Relaxed point defects in In2SnS (I-42d)

Each is one defect in a periodic cell, named by the atoms that it adds and removes. Nearby atoms may have rearranged, and its site needn't be the most stable one. Unless it was free, the lattice is the bulk crystal's, which may come from another functional.

One interstitial Ar atom (ArIn24S12Sn12, charge +2), relaxed in r2SCAN+rVV10:
49
Lattice="3.0988 -9.2963 -6.3636 3.0988 9.2963 -6.3636 9.2963 -3.0988 6.3636" pbc="T T T"
Sn 6.284 -3.3 -9.668
S 9.264 0.014 -9.476
In 7.786 -1.62 -8.015
In 4.64 -4.684 -7.917
Sn 4.294 3.272 -7.316
In 3.903 0.473 -7.178
Sn 9.479 -3.159 -6.477
Sn 3.151 -2.824 -6.451
Sn 9.012 3.133 -6.44
Sn 15.432 -3.042 -6.308
S 6.353 -0.171 -6.298
S 6.047 -6.128 -6.182
S 12.261 0.23 -6.212
In 4.983 4.554 -4.892
In 13.898 -4.786 -4.801
In 7.704 -4.58 -4.845
In 10.915 -1.547 -4.755
In 4.821 -1.54 -4.663
In 7.687 1.481 -4.664
In 4.612 -7.779 -4.581
S 12.411 -3.172 -3.361
Sn 3.046 0.227 -3.32
Sn 9.221 -6.251 -3.239
Sn 2.961 -5.977 -3.157
S 6.3 -3.012 -3.192
Sn 9.37 -0.024 -3.07
S 6.284 3.09 -3.117
In 10.714 -4.472 -1.786
In 11.219 1.58 -1.787
In 4.608 -4.307 -1.666
In 7.999 4.428 -1.607
In 7.636 -7.752 -1.549
In 7.715 -1.561 -1.503
In 1.679 -1.448 -1.532
In 4.474 1.827 -1.528
In 10.645 -10.558 -1.254
S 9.228 -3.108 -0.106
S 9.5 2.927 -0.062
Sn 6.12 0.141 -0.03
S 3.198 -2.889 0.054
Ar 10.948 -0.011 1.001
In 7.756 -4.728 1.389
In 10.767 -7.446 1.519
In 7.872 1.604 1.556
In 4.632 -1.416 1.677
In 9.519 -2.34 2.518
S 9.351 -5.944 3.118
Sn 6.369 -2.987 3.238
S 9.018 0.126 3.487

One interstitial Ar atom (ArIn24S12Sn12, charge +1, atomic moments summing to 0.6 μB), relaxed in r2SCAN+rVV10:
49
Lattice="3.0988 -9.2963 -6.3636 3.0988 9.2963 -6.3636 9.2963 -3.0988 6.3636" pbc="T T T"
Sn 6.28 -3.258 -9.725
S 9.215 0.053 -9.52
In 7.747 -1.579 -8.037
In 4.663 -4.62 -7.931
Sn 4.27 3.186 -7.363
In 3.737 0.448 -6.808
Sn 9.459 -3.1 -6.489
Sn 3.185 -2.765 -6.445
Sn 9.041 3.095 -6.4
S 6.076 -6.142 -6.278
S 6.327 -0.169 -6.267
S 12.256 0.241 -6.216
In 4.946 4.571 -4.982
In 7.73 -4.626 -4.921
In 13.891 -4.71 -4.833
In 4.575 -7.724 -4.658
In 10.923 -1.554 -4.72
In 7.668 1.458 -4.656
In 4.951 -1.654 -4.57
Sn 3.142 0.281 -3.56
Sn 9.203 -6.309 -3.315
S 12.418 -3.143 -3.321
Sn 2.936 -5.948 -3.194
S 6.272 3.114 -3.161
S 6.398 -3.146 -3.133
Sn 9.375 -0.006 -3.05
S 12.108 -9.053 -2.836
In 10.71 -4.532 -1.876
In 11.246 1.612 -1.796
In 1.76 -1.39 -1.686
In 7.622 -7.758 -1.576
In 4.619 -4.386 -1.646
In 4.524 1.754 -1.619
In 7.947 4.457 -1.623
In 7.79 -1.632 -1.488
In 10.624 -10.526 -1.298
Sn 12.366 -12.324 -0.059
S 9.3 -3.166 -0.113
Sn 6.148 0.078 -0.063
S 9.484 2.977 -0.088
S 3.201 -2.869 -0.026
Ar 10.848 -0.009 0.942
In 7.729 -4.653 1.371
In 10.765 -7.399 1.484
In 7.885 1.577 1.502
In 4.582 -1.404 1.659
In 9.504 -2.313 2.657
S 9.338 -5.905 3.076
Sn 6.299 -2.977 3.211
